Relaxed structures: Fm-3m Cu(110) on I41/a NbO2(100)

9 cells of Cu(110) on 1 of NbO2(100), with [1-11] along [001]; the film is strained by +4.3% and −3.2% in the plane and +0.0% along its normal. The learned potential PET-MAD placed the film on the substrate, for up to three pairs of terminations. DFT then relaxed up to 6 Å on each side of the interface, with the rest of the substrate held and the rest of the film rigid, and the same atoms of each slab alone.

The strained slab of Fm-3m Cu(110) alone (Cu90), relaxed in r2SCAN+rVV10:
90
Lattice="5.9858 0 0 0 13.6852 0 0 0 25.6" pbc="T T F"
Cu 2.209 0.728 7.251
Cu 0.214 2.248 7.251
Cu 4.204 3.769 7.251
Cu 2.209 5.29 7.251
Cu 0.214 6.81 7.251
Cu 4.204 8.331 7.251
Cu 2.209 9.851 7.251
Cu 0.214 11.372 7.251
Cu 4.204 12.893 7.251
Cu 4.204 1.488 8.376
Cu 2.209 3.009 8.376
Cu 0.214 4.53 8.376
Cu 4.204 6.05 8.376
Cu 2.209 7.571 8.376
Cu 0.214 9.091 8.376
Cu 4.204 10.612 8.376
Cu 2.209 12.133 8.376
Cu 0.214 13.653 8.376
Cu 2.208 0.729 9.682
Cu 0.213 2.25 9.682
Cu 4.204 3.77 9.682
Cu 2.208 5.291 9.682
Cu 0.213 6.811 9.682
Cu 4.204 8.332 9.682
Cu 2.208 9.853 9.682
Cu 0.213 11.373 9.682
Cu 4.204 12.894 9.682
Cu 4.203 1.49 10.912
Cu 2.208 3.011 10.912
Cu 0.213 4.531 10.912
Cu 4.203 6.052 10.912
Cu 2.208 7.573 10.912
Cu 0.213 9.093 10.912
Cu 4.203 10.614 10.912
Cu 2.208 12.134 10.912
Cu 0.213 13.655 10.912
Cu 2.208 0.731 12.166
Cu 0.212 2.252 12.166
Cu 4.203 3.772 12.166
Cu 2.208 5.293 12.166
Cu 0.212 6.813 12.166
Cu 4.203 8.334 12.166
Cu 2.208 9.855 12.166
Cu 0.212 11.375 12.166
Cu 4.203 12.896 12.166
Cu 4.202 1.492 13.423
Cu 2.207 3.013 13.423
Cu 0.212 4.533 13.423
Cu 4.202 6.054 13.423
Cu 2.207 7.575 13.423
Cu 0.212 9.095 13.423
Cu 4.202 10.616 13.423
Cu 2.207 12.136 13.423
Cu 0.212 13.657 13.423
Cu 2.208 0.73 14.659
Cu 0.213 2.251 14.659
Cu 4.203 3.771 14.659
Cu 2.208 5.292 14.659
Cu 0.213 6.813 14.659
Cu 4.203 8.333 14.659
Cu 2.208 9.854 14.659
Cu 0.213 11.374 14.659
Cu 4.203 12.895 14.659
Cu 4.204 1.49 15.892
Cu 2.208 3.01 15.892
Cu 0.213 4.531 15.892
Cu 4.204 6.052 15.892
Cu 2.208 7.572 15.892
Cu 0.213 9.093 15.892
Cu 4.204 10.613 15.892
Cu 2.208 12.134 15.892
Cu 0.213 13.655 15.892
Cu 2.209 0.725 17.187
Cu 0.214 2.246 17.187
Cu 4.204 3.766 17.187
Cu 2.209 5.287 17.187
Cu 0.214 6.808 17.187
Cu 4.204 8.328 17.187
Cu 2.209 9.849 17.187
Cu 0.214 11.369 17.187
Cu 4.204 12.89 17.187
Cu 4.204 1.485 18.316
Cu 2.209 3.005 18.316
Cu 0.213 4.526 18.316
Cu 4.204 6.046 18.316
Cu 2.209 7.567 18.316
Cu 0.213 9.088 18.316
Cu 4.204 10.608 18.316
Cu 2.209 12.129 18.316
Cu 0.213 13.649 18.316

The interface (Cu90Nb64O128), relaxed in r2SCAN+rVV10:
282
Lattice="5.9858 0 0 0 13.6852 0 0 0 53.76" pbc="T T F"
O 2.233 5.157 7.396
O 5.246 5.159 7.361
O 2.253 11.996 7.397
O 5.226 12.002 7.361
O 0.7 0.311 8.42
O 3.791 7.154 8.422
O 3.783 0.438 8.518
O 0.696 3.177 8.451
Nb 3.761 5 8.52
O 0.705 7.281 8.519
O 3.791 10.02 8.452
Nb 0.722 11.843 8.519
O 3.759 3.042 8.55
Nb 0.733 5.329 8.58
O 0.723 9.885 8.553
Nb 3.751 12.172 8.581
Nb 2.052 1.737 8.858
Nb 2.44 8.581 8.854
Nb 5.388 1.738 9.031
Nb 5.089 8.579 9.036
O 5.229 5.137 9.981
O 2.248 5.172 9.996
O 2.238 12.019 9.995
O 5.244 11.978 9.981
O 2.506 1.6 10.653
O 1.983 8.455 10.651
O 5.174 1.679 10.841
O 5.3 8.516 10.845
O 0.76 3.716 12.027
Nb 2.452 5.073 12.041
O 3.723 10.561 12.025
Nb 2.036 11.924 12.041
Nb 0.946 1.758 12.069
O 3.784 3.545 12.07
O 0.725 6.392 12.078
O 3.836 6.625 12.08
Nb 3.54 8.605 12.067
O 0.708 10.391 12.071
O 3.765 13.233 12.079
O 0.636 13.468 12.08
Nb 3.626 1.474 12.256
Nb 5.11 5.058 12.253
Nb 0.864 8.317 12.254
Nb 5.362 11.897 12.253
O 5.222 1.717 13.482
O 5.253 8.56 13.482
O 2.31 1.705 13.67
O 2.179 8.548 13.67
O 2.179 5.137 14.007
O 2.31 11.98 14.007
O 5.253 5.126 14.195
O 5.222 11.968 14.195
Nb 5.391 1.716 15.401
Nb 5.084 8.559 15.401
O 0.683 0.169 15.544
O 0.698 3.247 15.548
O 3.807 7.011 15.544
O 3.792 10.089 15.548
O 3.756 0.357 15.556
O 3.749 3.09 15.553
Nb 3.562 5.001 15.55
Nb 0.902 5.28 15.555
O 0.733 7.2 15.556
O 0.74 9.933 15.553
Nb 0.927 11.843 15.55
Nb 3.587 12.123 15.555
Nb 2.066 1.711 15.681
Nb 2.424 8.554 15.681
O 5.246 5.128 16.929
O 5.229 11.971 16.929
O 2.194 5.133 17.085
O 2.295 11.976 17.085
O 5.187 1.71 17.435
O 5.288 8.552 17.435
O 2.253 1.714 17.591
O 2.236 8.557 17.591
Nb 5.059 5.131 18.839
Nb 5.416 11.974 18.839
Nb 3.895 1.562 18.965
Nb 0.569 1.842 18.97
O 3.69 3.596 18.972
O 0.756 3.753 18.967
O 0.763 6.486 18.964
O 3.676 6.674 18.976
Nb 0.595 8.405 18.965
Nb 3.92 8.685 18.97
O 0.799 10.439 18.972
O 3.733 10.595 18.967
O 3.726 13.328 18.964
O 0.814 13.516 18.976
Nb 2.398 5.126 19.119
Nb 2.091 11.969 19.119
O 2.26 1.717 20.324
O 2.229 8.56 20.324
O 5.172 1.705 20.512
O 5.303 8.548 20.512
O 5.303 5.137 20.85
O 5.172 11.98 20.85
O 2.229 5.126 21.038
O 2.26 11.968 21.038
Nb 2.091 1.716 22.243
Nb 2.398 8.559 22.243
O 0.814 0.169 22.386
O 3.726 0.357 22.398
O 3.733 3.09 22.395
O 0.799 3.247 22.391
Nb 3.92 5.001 22.393
Nb 0.595 5.28 22.398
O 3.676 7.011 22.386
O 0.763 7.2 22.398
O 0.756 9.933 22.395
O 3.69 10.089 22.391
Nb 0.569 11.843 22.393
Nb 3.895 12.123 22.398
Nb 5.416 1.711 22.523
Nb 5.059 8.554 22.523
O 2.236 5.128 23.771
O 2.253 11.971 23.771
O 5.288 5.133 23.928
O 5.187 11.976 23.928
O 2.295 1.71 24.277
O 2.194 8.552 24.277
O 5.229 1.714 24.434
O 5.246 8.557 24.434
Nb 2.424 5.131 25.682
Nb 2.066 11.974 25.682
Nb 3.587 1.562 25.808
Nb 0.927 1.842 25.812
O 3.792 3.596 25.814
O 0.74 3.753 25.81
O 0.733 6.486 25.807
O 3.807 6.674 25.819
Nb 0.902 8.405 25.808
Nb 3.562 8.685 25.812
O 0.698 10.439 25.814
O 3.749 10.595 25.81
O 3.756 13.328 25.807
O 0.683 13.516 25.819
Nb 5.084 5.126 25.962
Nb 5.391 11.969 25.962
O 5.222 1.717 27.167
O 5.253 8.56 27.167
O 2.31 1.705 27.355
O 2.179 8.548 27.355
O 2.179 5.137 27.693
O 2.31 11.98 27.693
O 5.253 5.126 27.881
O 5.222 11.968 27.881
Nb 5.396 1.71 29.149
Nb 5.101 8.554 29.121
O 0.709 0.153 29.165
O 3.765 0.337 29.225
O 3.766 3.102 29.24
O 0.675 3.289 29.228
Nb 3.553 5.01 29.223
Nb 0.908 5.266 29.237
O 3.821 6.995 29.182
O 0.72 7.179 29.191
Nb 0.922 11.85 29.22
Nb 2.067 1.722 29.314
Nb 2.435 8.546 29.296
O 0.755 9.919 29.25
O 3.806 10.117 29.252
Nb 3.577 12.114 29.26
O 5.199 5.14 30.631
O 5.293 11.999 30.614
O 2.217 5.199 30.805
O 2.211 11.994 30.806
O 5.061 1.66 31.212
O 2.095 8.355 31.235
O 5.404 8.462 31.185
O 2.483 1.681 31.255
Nb 0.766 1.832 32.233
Nb 3.773 8.69 32.279
Nb 5.134 5.134 32.479
O 0.7 10.399 32.532
Nb 5.368 11.956 32.505
O 0.751 13.499 32.499
O 0.797 3.769 32.58
O 3.742 6.651 32.61
O 3.696 10.605 32.553
Nb 3.801 1.527 32.832
O 3.812 3.595 32.809
Nb 2.48 5.096 32.818
Nb 0.747 8.423 32.773
Nb 2.001 11.941 32.852
O 0.69 6.42 33.025
O 3.763 13.225 32.979
O 2.155 1.665 33.777
O 5.42 1.726 33.798
O 5.108 8.566 33.8
O 2.331 8.679 33.806
Cu 4.172 12.826 35.235
Cu 4.167 3.903 35.331
Cu 0.24 6.626 35.31
Cu 2.251 9.919 35.341
Cu 0.268 11.48 35.253
Cu 2.155 0.712 35.446
Cu 0.123 2.306 35.489
Cu 2.211 5.26 35.464
Cu 4.28 8.281 35.506
Cu 4.264 10.651 36.512
Cu 2.217 12.126 36.472
Cu 4.158 1.468 36.64
Cu 2.198 3.016 36.601
Cu 0.201 4.513 36.581
Cu 4.201 6.043 36.566
Cu 2.207 7.561 36.593
Cu 0.263 9.128 36.616
Cu 0.156 13.625 36.558
Cu 2.173 0.685 37.844
Cu 4.2 3.748 37.827
Cu 0.209 6.819 37.792
Cu 2.249 9.876 37.806
Cu 0.234 11.372 37.811
Cu 4.183 12.88 37.791
Cu 0.208 2.233 37.868
Cu 2.201 5.292 37.897
Cu 4.208 8.342 37.863
Cu 4.187 1.471 39.11
Cu 2.207 3.001 39.095
Cu 0.206 4.528 39.091
Cu 4.21 6.043 39.079
Cu 2.209 7.574 39.093
Cu 0.233 9.096 39.093
Cu 4.223 10.624 39.065
Cu 2.208 12.119 39.061
Cu 0.192 13.624 39.079
Cu 2.196 0.715 40.331
Cu 0.208 2.238 40.336
Cu 4.205 3.765 40.33
Cu 2.209 5.285 40.349
Cu 0.214 6.807 40.316
Cu 4.211 8.329 40.333
Cu 2.224 9.851 40.321
Cu 0.22 11.368 40.328
Cu 4.194 12.878 40.319
Cu 4.205 1.482 41.592
Cu 2.209 3.002 41.592
Cu 0.214 4.523 41.592
Cu 4.205 6.043 41.592
Cu 2.209 7.564 41.592
Cu 0.214 9.084 41.592
Cu 4.205 10.605 41.592
Cu 2.209 12.126 41.592
Cu 0.214 13.646 41.592
Cu 2.21 0.72 42.829
Cu 0.215 2.24 42.829
Cu 4.206 3.761 42.829
Cu 2.21 5.281 42.829
Cu 0.215 6.802 42.829
Cu 4.206 8.322 42.829
Cu 2.21 9.843 42.829
Cu 0.215 11.364 42.829
Cu 4.206 12.884 42.829
Cu 4.206 1.479 44.062
Cu 2.211 3 44.062
Cu 0.215 4.52 44.062
Cu 4.206 6.041 44.062
Cu 2.211 7.561 44.062
Cu 0.215 9.082 44.062
Cu 4.206 10.603 44.062
Cu 2.211 12.123 44.062
Cu 0.215 13.644 44.062
Cu 2.211 0.715 45.356
Cu 0.216 2.235 45.356
Cu 4.207 3.756 45.356
Cu 2.211 5.276 45.356
Cu 0.216 6.797 45.356
Cu 4.207 8.318 45.356
Cu 2.211 9.838 45.356
Cu 0.216 11.359 45.356
Cu 4.207 12.879 45.356
Cu 4.206 1.474 46.485
Cu 2.211 2.995 46.485
Cu 0.216 4.515 46.485
Cu 4.206 6.036 46.485
Cu 2.211 7.556 46.485
Cu 0.216 9.077 46.485
Cu 4.206 10.598 46.485
Cu 2.211 12.118 46.485
Cu 0.216 13.639 46.485
